Relaxed structures: Fm-3m AgCl(100) on P21/c Ba2TiO4(001)

6 cells of AgCl(100) on 2 of Ba2TiO4(001), with [011] along [010]; the film is strained by +4.5% and −1.6% in the plane and −1.2% along its normal. The learned potential PET-MAD placed the film on the substrate, for up to three pairs of terminations. DFT then relaxed up to 6 Å on each side of the interface, with the rest of the substrate held and the rest of the film rigid, and the same atoms of each slab alone.

The interface (48 Ag, 32 Ba, 48 Cl, 64 O and 16 Ti atoms), relaxed in r2SCAN+rVV10:
208
Lattice="0 7.6536 0 -12.191 0 0 0 0 56" pbc="T T F"
Ba -12.12 3.525 7.374
Ba -6.025 3.525 7.374
O -7.677 1.7 7.782
O -1.581 1.7 7.782
O -10.683 1.336 7.894
O -4.588 1.336 7.894
O -9.591 3.996 8.393
O -3.496 3.996 8.393
Ti -9.234 2.198 8.514
Ti -3.138 2.198 8.514
O -6.742 5.918 8.459
O -0.647 5.918 8.459
Ba -9.338 6.546 8.585
Ba -3.242 6.546 8.585
Ba -6.311 1.068 10.051
Ba -0.216 1.068 10.051
O -12.187 3.618 10.056
O -6.091 3.618 10.056
Ti -6.415 5.392 10.142
Ti -0.319 5.392 10.142
O -9.06 1.499 10.212
O -2.964 1.499 10.212
O -11.006 6.275 10.71
O -4.91 6.275 10.71
O -7.853 5.856 11.172
O -1.757 5.856 11.172
Ba -9.692 3.822 11.437
Ba -3.596 3.822 11.437
Ba -9.459 0.004 12.51
Ba -3.363 0.004 12.51
O -11.251 2.032 12.632
O -5.156 2.032 12.632
O -8.1 2.486 13.137
O -2.005 2.486 13.137
Ti -6.568 1.687 13.723
Ti -0.472 1.687 13.723
Ba -6.735 5.032 13.797
Ba -0.639 5.032 13.797
O -10.148 5.209 13.818
O -4.052 5.209 13.818
O -6.846 7.57 13.879
O -0.75 7.57 13.879
O -9.563 0.083 15.3
O -3.468 0.083 15.3
O -6.261 2.444 15.361
O -0.166 2.444 15.361
Ba -9.674 2.622 15.382
Ba -3.579 2.622 15.382
Ti -9.841 5.966 15.456
Ti -3.746 5.966 15.456
O -8.309 5.168 16.043
O -2.213 5.168 16.043
O -11.253 5.622 16.548
O -5.158 5.622 16.548
Ba -6.951 7.65 16.669
Ba -0.855 7.65 16.669
Ba -6.724 3.823 17.749
Ba -0.628 3.823 17.749
O -8.517 1.795 17.871
O -2.421 1.795 17.871
O -11.461 1.341 18.376
O -5.365 1.341 18.376
Ti -9.928 2.139 18.963
Ti -3.833 2.139 18.963
Ba -10.095 6.448 19.036
Ba -4 6.448 19.036
O -10.206 3.91 19.119
O -4.111 3.91 19.119
O -7.413 6.271 19.057
O -1.317 6.271 19.057
O -6.828 3.744 20.539
O -0.733 3.744 20.539
Ba -6.939 1.205 20.622
Ba -0.844 1.205 20.622
O -9.622 1.383 20.601
O -3.527 1.383 20.601
Ti -7.106 5.514 20.695
Ti -1.011 5.514 20.695
O -11.67 6.312 21.282
O -5.574 6.312 21.282
O -8.518 5.859 21.787
O -2.423 5.859 21.787
Ba -10.311 3.83 21.909
Ba -4.216 3.83 21.909
Ba -3.978 0.005 22.992
Ba -10.086 7.644 22.993
O -11.882 2.032 23.18
O -5.78 2.079 23.267
O -2.657 2.471 23.649
O -8.728 2.483 23.657
Ti -1.146 1.603 24.197
Ba -7.34 5.012 24.241
Ti -7.235 1.638 24.27
O -10.695 5.293 24.255
O -4.49 5.305 24.273
O -7.54 7.53 24.343
O -1.451 7.483 24.327
Ba -1.304 4.93 24.391
Ba -10.422 2.658 25.755
O -10.172 0.081 25.919
O -4.066 0.144 25.94
O -0.837 2.197 25.858
Ba -4.285 2.701 25.871
Ti -10.48 5.956 25.943
O -6.96 2.22 25.974
Ti -4.459 6.024 25.954
O -8.993 5.059 26.504
O -6.106 5.591 26.537
O -3.061 5.132 26.716
O -12.08 5.49 26.678
Ba -1.533 7.512 27.031
Ba -7.612 7.543 27.231
Ag -7.41 3.94 27.608
Ag -11.942 4.396 28.635
Cl -10.038 2.523 28.912
Ag -3.481 4.78 28.971
Cl -5.612 3.005 29.097
Cl -1.607 2.352 29.225
Cl -9.713 6.581 29.455
Cl -5.244 6.799 29.472
Ag -11.726 0.667 29.759
Ag -3.831 1.201 29.819
Cl -1.28 6.221 29.84
Ag -8.637 4.293 30.115
Ag -5.364 2.49 32.041
Cl -3.447 4.303 32.04
Cl -7.386 0.811 32.128
Ag -1.246 2.678 32.075
Cl -11.253 4.277 32.117
Ag -5.254 6.476 32.117
Ag -9.407 2.414 32.159
Cl -7.239 4.608 32.191
Ag -9.373 6.452 32.152
Cl -11.477 0.588 32.323
Cl -3.141 0.629 32.297
Ag -1.298 6.029 32.379
Ag -11.389 0.683 34.895
Ag -7.325 0.683 34.895
Ag -3.262 0.683 34.895
Cl -9.357 2.597 34.895
Cl -5.293 2.597 34.895
Cl -1.23 2.597 34.895
Ag -11.389 4.51 34.895
Ag -7.325 4.51 34.895
Ag -3.262 4.51 34.895
Cl -9.357 6.423 34.895
Cl -5.293 6.423 34.895
Cl -1.23 6.423 34.895
Cl -11.389 0.683 37.612
Cl -7.325 0.683 37.612
Cl -3.262 0.683 37.612
Ag -9.357 2.597 37.612
Ag -5.293 2.597 37.612
Ag -1.23 2.597 37.612
Cl -11.389 4.51 37.612
Cl -7.325 4.51 37.612
Cl -3.262 4.51 37.612
Ag -9.357 6.423 37.612
Ag -5.293 6.423 37.612
Ag -1.23 6.423 37.612
Ag -11.389 0.683 40.33
Ag -7.325 0.683 40.33
Ag -3.262 0.683 40.33
Cl -9.357 2.597 40.33
Cl -5.293 2.597 40.33
Cl -1.23 2.597 40.33
Ag -11.389 4.51 40.33
Ag -7.325 4.51 40.33
Ag -3.262 4.51 40.33
Cl -9.357 6.423 40.33
Cl -5.293 6.423 40.33
Cl -1.23 6.423 40.33
Cl -11.389 0.683 43.048
Cl -7.325 0.683 43.048
Cl -3.262 0.683 43.048
Ag -9.357 2.597 43.048
Ag -5.293 2.597 43.048
Ag -1.23 2.597 43.048
Cl -11.389 4.51 43.048
Cl -7.325 4.51 43.048
Cl -3.262 4.51 43.048
Ag -9.357 6.423 43.048
Ag -5.293 6.423 43.048
Ag -1.23 6.423 43.048
Cl -9.339 2.611 45.733
Cl -5.276 2.611 45.733
Cl -1.212 2.611 45.733
Cl -9.339 6.437 45.733
Cl -5.276 6.437 45.733
Cl -1.212 6.437 45.733
Ag -11.37 0.694 45.849
Ag -7.306 0.694 45.849
Ag -3.242 0.694 45.849
Ag -11.37 4.521 45.849
Ag -7.306 4.521 45.849
Ag -3.242 4.521 45.849
Ag -9.352 2.605 48.407
Ag -5.289 2.605 48.407
Ag -1.225 2.605 48.407
Ag -9.352 6.431 48.407
Ag -5.289 6.431 48.407
Ag -1.225 6.431 48.407
Cl -11.386 0.697 48.6
Cl -7.322 0.697 48.6
Cl -3.258 0.697 48.6
Cl -11.386 4.523 48.6
Cl -7.322 4.523 48.6
Cl -3.258 4.523 48.6

The strained slab of Fm-3m AgCl(100) alone (48 Ag and 48 Cl atoms), relaxed in r2SCAN+rVV10:
96
Lattice="0 7.6536 0 -12.191 0 0 0 0 33.6" pbc="T T F"
Cl -4.756 3.116 7.19
Cl -0.686 3.124 7.186
Cl -8.829 3.168 7.162
Cl -1.72 6.936 7.17
Cl -9.831 6.962 7.182
Cl -5.764 6.991 7.176
Ag -10.899 1.596 7.591
Ag -6.886 1.608 7.589
Ag -2.776 1.581 7.584
Ag -11.807 5.426 7.607
Ag -7.712 5.435 7.581
Ag -3.698 5.409 7.585
Ag -9.341 6.472 9.949
Ag -9.316 2.648 9.953
Ag -5.26 2.65 9.956
Ag -1.197 2.652 9.957
Ag -5.275 6.478 9.955
Ag -1.218 6.483 9.957
Cl -11.551 0.708 10.09
Cl -7.488 0.71 10.092
Cl -3.421 0.717 10.092
Cl -11.171 4.529 10.094
Cl -7.114 4.54 10.09
Cl -3.049 4.548 10.093
Ag -11.364 0.707 12.77
Ag -7.3 0.707 12.77
Ag -3.236 0.707 12.77
Cl -9.332 2.62 12.77
Cl -5.268 2.62 12.77
Cl -1.205 2.62 12.77
Ag -11.364 4.534 12.77
Ag -7.3 4.534 12.77
Ag -3.236 4.534 12.77
Cl -9.332 6.447 12.77
Cl -5.268 6.447 12.77
Cl -1.205 6.447 12.77
Cl -11.364 0.707 15.487
Cl -7.3 0.707 15.487
Cl -3.236 0.707 15.487
Ag -9.332 2.62 15.487
Ag -5.268 2.62 15.487
Ag -1.205 2.62 15.487
Cl -11.364 4.534 15.487
Cl -7.3 4.534 15.487
Cl -3.236 4.534 15.487
Ag -9.332 6.447 15.487
Ag -5.268 6.447 15.487
Ag -1.205 6.447 15.487
Ag -11.364 0.707 18.205
Ag -7.3 0.707 18.205
Ag -3.236 0.707 18.205
Cl -9.332 2.62 18.205
Cl -5.268 2.62 18.205
Cl -1.205 2.62 18.205
Ag -11.364 4.534 18.205
Ag -7.3 4.534 18.205
Ag -3.236 4.534 18.205
Cl -9.332 6.447 18.205
Cl -5.268 6.447 18.205
Cl -1.205 6.447 18.205
Cl -11.364 0.707 20.923
Cl -7.3 0.707 20.923
Cl -3.236 0.707 20.923
Ag -9.332 2.62 20.923
Ag -5.268 2.62 20.923
Ag -1.205 2.62 20.923
Cl -11.364 4.534 20.923
Cl -7.3 4.534 20.923
Cl -3.236 4.534 20.923
Ag -9.332 6.447 20.923
Ag -5.268 6.447 20.923
Ag -1.205 6.447 20.923
Cl -9.314 2.634 23.608
Cl -5.251 2.634 23.608
Cl -1.187 2.634 23.608
Cl -9.314 6.461 23.608
Cl -5.251 6.461 23.608
Cl -1.187 6.461 23.608
Ag -11.345 0.718 23.725
Ag -7.281 0.718 23.725
Ag -3.217 0.718 23.725
Ag -11.345 4.545 23.725
Ag -7.281 4.545 23.725
Ag -3.217 4.545 23.725
Ag -9.327 2.628 26.282
Ag -5.263 2.628 26.282
Ag -1.2 2.628 26.282
Ag -9.327 6.455 26.282
Ag -5.263 6.455 26.282
Ag -1.2 6.455 26.282
Cl -11.36 0.72 26.476
Cl -7.297 0.72 26.476
Cl -3.233 0.72 26.476
Cl -11.36 4.547 26.476
Cl -7.297 4.547 26.476
Cl -3.233 4.547 26.476
